Relaxed structures: Fm-3m Th(111) on Fddd TiSi2(001)

7 cells of Th(111) on 4 of TiSi2(001), with [2-31] along [110]; the film is strained by +1.7% and +1.1% in the plane and +1.1% along its normal. The learned potential PET-MAD placed the film on the substrate, for up to three pairs of terminations. DFT then relaxed up to 6 Å on each side of the interface, with the rest of the substrate held and the rest of the film rigid, and the same atoms of each slab alone.

The interface (Si48Th28Ti24), relaxed in r2SCAN+rVV10:
100
Lattice="9.513 0 0 4.7149 8.2623 0 0 0 35.84" pbc="T T F"
Si 2.381 1.488 7.107
Si 7.138 1.488 7.107
Si 4.732 2.642 7.109
Si 9.489 2.642 7.109
Ti 7.11 4.13 7.085
Ti 11.866 4.13 7.085
Si 4.739 5.619 7.107
Si 9.495 5.619 7.107
Si 7.09 6.773 7.109
Si 11.846 6.773 7.109
Ti 9.467 8.261 7.085
Ti 14.224 8.261 7.085
Ti 2.377 -0.001 9.188
Ti 7.134 -0.001 9.188
Si 4.777 1.376 9.216
Si 9.534 1.376 9.216
Si 2.334 2.752 9.215
Si 7.091 2.752 9.215
Ti 4.735 4.131 9.188
Ti 9.491 4.131 9.188
Si 7.135 5.507 9.216
Si 11.891 5.507 9.216
Si 4.692 6.883 9.215
Si 9.448 6.883 9.215
Si 1.158 0.661 11.321
Si 5.915 0.661 11.321
Ti 3.556 2.065 11.323
Ti 8.313 2.065 11.323
Si 5.951 3.47 11.321
Si 10.708 3.47 11.321
Si 3.515 4.792 11.321
Si 8.272 4.792 11.321
Ti 5.913 6.197 11.323
Ti 10.67 6.197 11.323
Si 8.309 7.601 11.321
Si 13.065 7.601 11.321
Si 8.289 0.659 13.439
Ti 1.197 2.057 13.443
Ti 5.931 2.073 13.436
Si 8.373 3.446 13.419
Si 5.86 4.813 13.412
Ti 8.3 6.189 13.431
Ti 13.029 6.205 13.443
Si 5.937 7.603 13.436
Si 3.537 0.659 13.494
Si 3.578 3.468 13.459
Si 10.645 4.791 13.46
Si 10.69 7.604 13.492
Ti 7.114 4.131 15.433
Si 7.144 1.323 15.527
Si 7.093 6.944 15.517
Ti 0.005 0.005 15.582
Si 2.418 1.457 15.63
Si 4.716 2.729 15.605
Si 9.478 2.701 15.582
Ti 2.36 4.137 15.609
Si 9.513 5.542 15.606
Si 4.754 5.562 15.57
Si 11.812 6.819 15.631
Ti 4.761 0.005 15.721
Si 7.128 5.533 17.445
Si 7.135 2.734 17.459
Ti 2.399 0.038 17.697
Ti 9.419 4.064 17.674
Ti 4.847 4.206 17.67
Ti 11.806 8.225 17.716
Si 9.415 1.336 17.822
Si 4.826 6.888 17.777
Si 2.344 2.843 17.864
Si 11.948 5.46 17.863
Si 4.906 1.608 17.953
Si 9.295 6.665 17.969
Th 7.51 2.312 20.2
Th 6.814 5.995 20.192
Th 10.282 4.859 20.335
Th 1.411 1.362 20.365
Th 4.074 3.423 20.361
Th 12.956 6.97 20.37
Th 9.567 8.249 20.524
Th 8.889 0.821 23.223
Th 8.187 4.353 23.165
Th 4.831 5.537 23.247
Th 5.511 2.021 23.282
Th 2.093 3.205 23.271
Th 10.931 6.714 23.318
Th 7.483 7.867 23.264
Th 6.883 0.431 26.095
Th 3.48 1.611 26.095
Th 9.589 2.792 26.095
Th 6.186 3.972 26.095
Th 12.295 5.152 26.095
Th 8.892 6.333 26.095
Th 5.488 7.513 26.095
Th 4.847 0.04 28.856
Th 1.444 1.22 28.856
Th 7.553 2.4 28.856
Th 4.15 3.581 28.856
Th 10.259 4.761 28.856
Th 6.856 5.941 28.856
Th 12.965 7.122 28.856

The strained slab of Fm-3m Th(111) alone (Th28), relaxed in r2SCAN+rVV10:
28
Lattice="9.513 0 0 4.7149 8.2623 0 0 0 21.6" pbc="T T F"
Th 4.838 0.019 6.589
Th 1.433 1.199 6.588
Th 7.544 2.377 6.588
Th 4.141 3.558 6.587
Th 10.253 4.74 6.588
Th 6.844 5.921 6.589
Th 12.957 7.101 6.586
Th 8.905 0.838 9.409
Th 5.501 2.02 9.409
Th 2.098 3.198 9.409
Th 8.207 4.379 9.407
Th 4.803 5.559 9.409
Th 10.914 6.74 9.408
Th 7.51 7.921 9.409
Th 6.879 0.441 12.245
Th 3.476 1.621 12.245
Th 9.585 2.801 12.245
Th 6.182 3.982 12.245
Th 12.291 5.162 12.245
Th 8.888 6.343 12.245
Th 5.485 7.523 12.245
Th 4.843 0.049 15.006
Th 1.44 1.23 15.006
Th 7.549 2.41 15.006
Th 4.146 3.59 15.006
Th 10.255 4.771 15.006
Th 6.852 5.951 15.006
Th 12.962 7.131 15.006
